Relaxed structures from a DFT study of the aqueous cleavage of the Ge-S bond of Ge(OH)3-SGeH3 (a cluster model of sulfur-passivated germanium) by H2O2 (keeping its O-O bond); 3 further explicit waters

They can include metastable forms and fragments. Learned potentials proposed many of the starting structures.

The reactants' complex (2 Ge, 14 H, 8 O and 1 S atoms, singlet), relaxed in B3LYP-D4 in a continuum of water:
25
pbc="F F F"
O -1.438 -2.125 0.838
Ge -0.094 -1.19 0.146
O 0.929 -0.769 1.554
O -0.827 0.299 -0.533
S 1.035 -2.355 -1.341
Ge -0.047 -1.747 -3.262
O -0.689 -0.207 3.675
O -1.966 -0.498 3.069
O 1.227 1.785 -1.573
O 2.62 1.174 0.763
O -2.309 1.572 1.416
H -1.735 -1.681 1.668
H 1.598 -0.066 1.319
H -0.145 0.891 -0.939
H -1.556 -1.9 -3.039
H 0.348 -0.304 -3.6
H 0.505 -2.752 -4.28
H -0.044 -0.404 2.942
H -1.769 1.205 0.674
H 1.515 1.382 -2.409
H 1.092 2.725 -1.777
H 2.227 1.424 -0.104
H 3.509 0.848 0.554
H -2.15 0.327 2.529
H -1.833 2.365 1.708

The products' complex (2 Ge, 14 H, 8 O and 1 S atoms, singlet), relaxed in B3LYP-D4 in a continuum of water:
25
pbc="F F F"
O 1.528 -1.791 -0.945
Ge 0.405 -1.164 0.246
O 0.611 -2.238 1.636
O -1.244 -1.121 -0.422
S -3.558 -0.212 1.705
Ge -2.125 0.56 3.301
O 2.086 0.728 1.091
O 0.703 0.576 0.671
O 3.099 1.503 -1.244
O -1.141 0.461 -2.733
O 1.528 0.031 -2.947
H 1.58 -1.196 -1.741
H 0.06 -1.972 2.391
H -1.934 -0.858 0.232
H -2.922 0.764 4.597
H -1.615 1.882 2.717
H -1.005 -0.471 3.484
H -1.36 1.376 -2.5
H -3.762 -1.415 2.283
H 2.545 1.044 -1.921
H 2.968 2.45 -1.408
H -1.294 -0.054 -1.908
H 2.51 1.051 0.239
H 0.558 0.247 -2.963
H 1.779 -0.182 -3.859

An intermediate (2 Ge, 14 H, 8 O and 1 S atoms, singlet), relaxed in B3LYP-D4 in a continuum of water:
25
pbc="F F F"
O 1.097 1.204 0.823
Ge 0.229 -0.454 0.408
O -1.398 0.34 0.69
O 1.109 -0.392 -1.186
S 1.212 -1.487 2.147
Ge -0.088 -3.31 2.46
O -0.139 -2.789 -1.201
O -0.83 -1.989 -0.215
O 0.557 3.075 -0.711
O 1.144 1.734 -2.839
O -1.991 2.736 -0.436
H 0.9 1.485 1.729
H -2.112 -0.283 0.476
H 2.046 1.868 -3.17
H -1.557 -2.895 2.623
H 0.463 -3.899 3.772
H 0.101 -4.316 1.312
H 0.259 -3.508 -0.674
H 0.93 -1.237 -1.641
H 0.799 2.678 -1.618
H -0.46 3.08 -0.661
H 1.176 0.897 -2.303
H 0.825 2.295 -0.02
H -2.418 3.306 0.222
H -1.853 1.862 0.015

An intermediate (2 Ge, 14 H, 8 O and 1 S atoms, singlet), relaxed in B3LYP-D4 in a continuum of water:
25
pbc="F F F"
O 1.103 1.303 0.15
Ge -0.252 0.134 0.327
O -1.287 0.222 1.785
O -0.023 -1.428 -0.493
S 1.372 -1.037 2.136
Ge 2.216 0.75 3.311
O -0.989 1.209 -2.095
O -1.521 0.972 -0.767
O -3.802 -0.546 -1.256
O -1.653 -1.364 -2.742
O 3.574 0.227 -0.586
H 0.86 2.006 -0.477
H -2.089 0.742 1.606
H -0.576 -1.489 -1.309
H 2.843 0.159 4.579
H 0.991 1.615 3.613
H 3.243 1.43 2.405
H -1.193 0.355 -2.554
H 2.458 -1.197 1.349
H -3.074 0.05 -0.962
H -4.012 -1.085 -0.479
H -2.564 -1.312 -2.368
H -1.698 -1.911 -3.54
H 3.373 -0.424 -1.275
H 2.703 0.618 -0.358
